Relaxed surfaces of Hg2MgCuGaTe5 (C2221)

Miller indices refer to the conventional cell with roughly a = 6.3 Å, b = 31.9 Å, c = 6.3 Å. A slab's termination, or an adsorbate's site, needn't be the most stable one. Unless it was free, the lattice is the bulk crystal's, which may come from another functional.

A (010) slab (2 Cu, 2 Ga, 4 Hg, 2 Mg and 10 Te atoms), relaxed in r2SCAN+rVV10:
20
Lattice="6.2384 0 0 0 6.2506 0 0 0 30.2196" pbc="T T F"
Hg 0 1.563 8.462
Te 1.809 3.43 8.766
Te 4.429 5.946 8.766
Cu 3.119 1.563 10.147
Ga 0 4.688 10.316
Te 1.538 0.122 11.693
Te 4.7 3.004 11.693
Hg 3.119 4.688 13.294
Mg 0 1.563 13.505
Te 4.649 0 15.11
Te 1.589 3.125 15.11
Mg 0 4.688 16.714
Hg 3.119 1.563 16.925
Te 4.7 3.247 18.526
Te 1.538 6.129 18.526
Ga 0 1.563 19.904
Cu 3.119 4.688 20.073
Te 4.429 0.305 21.453
Te 1.809 2.82 21.453
Hg 0 4.688 21.758

A (010) slab (2 Cu, 2 Ga, 4 Hg, 2 Mg and 10 Te atoms), relaxed in r2SCAN+rVV10 with the first 8 atoms held:
20
Lattice="6.2384 0 0 0 6.2506 0 0 0 28.5868" pbc="T T F"
Mg 0 1.563 11.74
Hg 3.119 4.688 11.657
Te 4.694 0 13.404
Te 1.544 3.125 13.404
Mg 0 4.688 15.069
Hg 3.119 1.563 15.152
Te 4.685 3.188 16.825
Te 1.553 6.188 16.825
Te 2.124 3.651 7.131
Te 4.115 5.725 7.131
Cu 3.119 1.563 8.502
Ga 0 4.688 8.562
Te 1.505 0.137 9.988
Te 4.733 2.988 9.988
Ga 0 1.563 18.226
Cu 3.119 4.688 18.345
Te 4.425 0.291 19.752
Te 1.813 2.834 19.752
Hg 0 4.688 20.102
Hg 3.119 1.563 23.116

A (150) slab (6 Cu, 6 Ga, 12 Hg, 6 Mg and 30 Te atoms), relaxed in r2SCAN+rVV10:
60
Lattice="6.2506 0 0 0 22.3236 0 0 0 25.8034" pbc="T T F"
Te 0.24 0.814 6.817
Te 6.123 5.524 6.967
Te 0.225 14.293 7.129
Te 6.128 10.13 7.252
Te 5.988 18.985 7.294
Mg 1.193 3.2 7.715
Hg 1.166 7.731 7.939
Cu 1.139 21.018 7.874
Hg 1.214 16.819 8.029
Ga 1.259 12.117 8.056
Hg 4.93 0.888 9.056
Mg 4.777 5.55 9.38
Hg 4.754 14.499 9.354
Te 3.268 3.249 9.497
Cu 4.84 9.975 9.488
Te 3.122 21.038 9.456
Te 3.293 12.073 9.624
Ga 4.744 18.966 9.587
Te 3.284 7.909 9.717
Te 3.225 16.769 9.893
Te 0.118 9.94 11.584
Te 6.222 1.084 11.674
Te 0.156 18.815 11.676
Te 0.025 5.68 11.773
Ga 1.65 7.767 11.825
Te 0.053 14.635 11.825
Mg 1.627 21.205 11.8
Hg 1.663 3.314 11.85
Cu 1.624 16.681 11.939
Hg 1.602 12.322 11.974
Hg 4.727 10.002 13.829
Cu 4.75 5.643 13.865
Mg 4.752 1.119 14.003
Te 3.178 7.689 13.978
Ga 4.775 14.557 13.978
Te 3.15 16.643 14.031
Hg 4.788 19.009 13.953
Te 3.281 3.508 14.127
Te 3.096 21.24 14.129
Te 3.243 12.383 14.22
Te 0.1 5.554 15.91
Te 0.159 14.415 16.087
Ga 1.619 3.358 16.216
Te 0.168 10.251 16.179
Te 6.247 1.285 16.348
Cu 1.715 12.348 16.316
Te 0.143 19.074 16.307
Hg 1.629 7.825 16.449
Mg 1.652 16.774 16.423
Hg 1.805 21.435 16.747
Ga 4.384 10.207 17.748
Hg 4.34 5.504 17.774
Cu 4.264 1.305 17.929
Hg 4.291 14.592 17.864
Mg 4.318 19.124 18.088
Te 2.863 3.338 18.509
Te 3.003 12.193 18.551
Te 3.35 8.03 18.675
Te 2.998 16.8 18.836
Te 3.365 21.509 18.986

A (101) slab (10 Cu, 10 Ga, 20 Hg, 10 Mg and 50 Te atoms), relaxed in r2SCAN+rVV10:
100
Lattice="8.8311 0 0 0 31.9441 0 0 0 23.2488" pbc="T T F"
Te 1.152 12.456 6.898
Te 1.054 19.467 6.921
Te 1.12 25.693 6.919
Te 5.525 25.675 6.933
Te 1.043 31.736 6.909
Te 5.491 31.939 6.893
Te 5.546 6.121 6.957
Te 5.495 19.442 6.958
Te 1.119 6.29 7.296
Te 5.482 12.542 7.257
Cu 3.326 26.677 7.744
Mg 7.752 1.247 7.754
Hg 3.178 1.287 7.765
Hg 7.893 13.91 7.764
Ga 3.279 20.506 7.766
Cu 7.693 20.46 7.772
Ga 7.735 26.761 7.761
Hg 3.523 7.654 7.862
Hg 7.548 7.675 7.873
Mg 3.182 13.888 7.914
Mg 5.514 17.852 9.24
Hg 5.453 30.406 9.211
Cu 5.537 4.973 9.254
Cu 1.173 11.459 9.262
Te 3.263 16.217 9.334
Hg 0.988 17.995 9.311
Hg 5.519 24.149 9.292
Hg 1.11 24.176 9.278
Mg 1.107 30.334 9.291
Te 3.389 3.466 9.45
Te 7.686 3.47 9.37
Te 7.678 16.136 9.387
Te 7.739 22.377 9.41
Te 3.279 28.6 9.391
Ga 1.12 4.877 9.476
Te 3.263 9.865 9.465
Te 7.854 9.895 9.453
Ga 5.548 11.226 9.509
Te 3.299 22.382 9.54
Te 7.717 28.651 9.527
Te 5.538 6.273 11.498
Te 1.097 12.742 11.522
Te 5.518 19.484 11.549
Te 1.13 0.001 11.59
Mg 3.318 1.712 11.624
Hg 7.734 1.761 11.624
Hg 3.318 8.018 11.624
Hg 7.734 8.068 11.624
Mg 7.734 14.49 11.624
Hg 3.318 14.558 11.624
Cu 3.318 20.868 11.624
Ga 7.734 20.983 11.624
Te 1.092 25.768 11.625
Te 5.545 25.768 11.624
Ga 3.318 27.226 11.624
Cu 7.734 27.153 11.624
Te 5.506 0.001 11.659
Te 5.539 12.742 11.727
Te 1.118 19.484 11.7
Te 1.098 6.273 11.751
Ga 1.088 11.226 13.74
Te 3.337 22.382 13.709
Te 7.75 28.651 13.722
Te 3.247 3.466 13.799
Ga 5.516 4.877 13.773
Te 3.373 9.865 13.783
Te 7.613 9.895 13.796
Te 7.728 22.377 13.839
Te 7.782 3.47 13.879
Te 7.789 16.136 13.861
Te 3.374 16.217 13.914
Hg 5.648 17.995 13.938
Te 3.357 28.6 13.858
Cu 1.099 4.973 13.995
Cu 5.463 11.459 13.987
Mg 1.122 17.852 14.009
Hg 1.117 24.149 13.957
Hg 5.526 24.176 13.971
Mg 5.53 30.334 13.958
Hg 1.183 30.406 14.038
Mg 3.455 13.888 15.335
Hg 3.113 7.654 15.387
Hg 7.919 7.675 15.376
Mg 7.715 1.247 15.495
Hg 3.458 1.287 15.484
Hg 7.574 13.91 15.485
Ga 3.358 20.506 15.483
Cu 7.774 20.46 15.477
Cu 3.311 26.677 15.504
Ga 7.733 26.761 15.488
Te 5.517 6.29 15.953
Te 1.154 12.542 15.992
Te 1.09 6.121 16.291
Te 1.141 19.442 16.291
Te 5.582 19.467 16.328
Te 1.111 25.675 16.316
Te 5.516 25.693 16.33
Te 5.593 31.736 16.34
Te 5.484 12.456 16.351
Te 1.145 31.939 16.356

A (051) slab (10 Cu, 10 Ga, 20 Hg, 10 Mg and 50 Te atoms), relaxed in r2SCAN+rVV10:
100
Lattice="6.2384 0 0 0 44.6899 0 0 0 23.6609" pbc="T T F"
Te 4.808 9.084 6.847
Te 4.569 17.927 6.916
Te 4.712 22.767 7.041
Te 4.618 40.199 6.998
Te 4.827 0.204 7.09
Te 4.505 13.215 7.219
Te 4.568 4.411 7.266
Te 4.871 31.5 7.305
Te 4.549 35.628 7.396
Te 4.366 26.823 7.479
Hg 5.741 20.331 7.69
Hg 5.957 6.835 7.823
Cu 5.837 11.163 7.819
Hg 5.781 15.628 7.753
Mg 5.906 42.447 7.835
Ga 5.893 2.389 7.993
Mg 5.816 37.953 8.013
Cu 5.76 24.796 8.063
Hg 5.889 28.957 8.156
Ga 5.959 33.639 8.202
Hg 3.507 9.156 9.278
Te 1.617 11.24 9.333
Mg 3.229 17.868 9.343
Hg 3.166 0.103 9.429
Ga 3.155 13.398 9.431
Te 1.722 20.185 9.435
Mg 3.267 22.542 9.356
Te 1.72 2.513 9.543
Cu 3.33 4.617 9.524
Te 1.819 6.691 9.624
Te 1.637 15.558 9.588
Te 1.556 24.76 9.557
Hg 3.252 31.241 9.617
Hg 3.485 40.041 9.562
Te 1.738 42.385 9.588
Te 1.764 33.712 9.75
Cu 3.306 35.816 9.67
Ga 3.175 26.823 9.812
Te 1.685 37.85 9.755
Te 1.632 29.018 10.027
Te 4.845 4.583 11.638
Hg 0.04 11.194 11.632
Te 4.735 13.51 11.605
Cu 0.021 15.604 11.608
Ga 0.208 6.761 11.694
Te 4.761 17.711 11.709
Hg 0.083 20.143 11.71
Te 4.768 0 11.83
Mg 0.139 2.262 11.826
Te 4.756 8.793 11.836
Te 4.586 22.345 11.83
Te 4.756 35.897 11.825
Mg 0.139 42.428 11.835
Hg 0.083 24.547 11.951
Te 4.761 26.978 11.952
Hg 0.04 33.496 12.029
Ga 0.208 37.929 11.967
Te 4.845 40.107 12.023
Cu 0.021 29.086 12.053
Te 4.735 31.18 12.056
Te 1.632 15.672 13.634
Ga 3.175 17.867 13.849
Te 1.685 6.84 13.906
Te 1.764 10.978 13.911
Cu 3.306 8.874 13.991
Hg 3.252 13.449 14.044
Te 1.819 37.999 14.037
Te 1.738 2.305 14.072
Hg 3.485 4.649 14.099
Te 1.556 19.93 14.104
Te 1.637 29.132 14.073
Cu 3.33 40.073 14.137
Te 1.72 42.177 14.118
Te 1.722 24.505 14.226
Ga 3.155 31.292 14.23
Hg 3.166 44.587 14.232
Mg 3.267 22.148 14.305
Mg 3.229 26.822 14.318
Te 1.617 33.45 14.328
Hg 3.507 35.534 14.383
Ga 5.959 11.051 15.459
Hg 5.889 15.733 15.505
Mg 5.816 6.737 15.648
Cu 5.76 19.894 15.598
Ga 5.893 42.301 15.668
Mg 5.906 2.243 15.826
Cu 5.837 33.527 15.842
Hg 5.957 37.855 15.838
Hg 5.781 29.062 15.908
Hg 5.741 24.359 15.971
Te 4.366 17.867 16.182
Te 4.549 9.062 16.265
Te 4.871 13.19 16.356
Te 4.505 31.475 16.442
Te 4.568 40.279 16.395
Te 4.712 21.923 16.62
Te 4.827 44.486 16.57
Te 4.618 4.491 16.663
Te 4.569 26.763 16.744
Te 4.808 35.606 16.814
